Relaxed crystal structures

BaMnCuAs2 (I-4m2), relaxed in r2SCAN:
{"group": "I-4m2", "cell": {"a": 4.141, "c": 12.908}, "sites": [["Ba", "2a", 0, 0, 0], ["Mn", "2c", 0, 0.5, 0.25], ["Cu", "2d", 0, 0.5, 0.75], ["As", "4e", 0, 0, 0.3575]]}

Mn4FeGe3 (P6322), relaxed in r2SCAN:
{"group": "P6_322", "cell": {"a": 7.197, "c": 4.946}, "sites": [["Mn", "2c", "1/3", "2/3", 0.25], ["Fe", "2d", "1/3", "2/3", 0.75], ["Mn", "6g", 0.2422, 0, 0], ["Ge", "6g", 0.6057, 0, 0]]}

Mn4SbAs3 (P-6m2), relaxed in r2SCAN:
{"group": "P-6m2", "cell": {"a": 3.826, "c": 11.655}, "sites": [["Mn", "2g", 0, 0, 0.139], ["Mn", "2g", 0, 0, 0.3798], ["Sb", "1c", "1/3", "2/3", 0], ["As", "1d", "1/3", "2/3", 0.5], ["As", "2i", "2/3", "1/3", 0.2576]]}
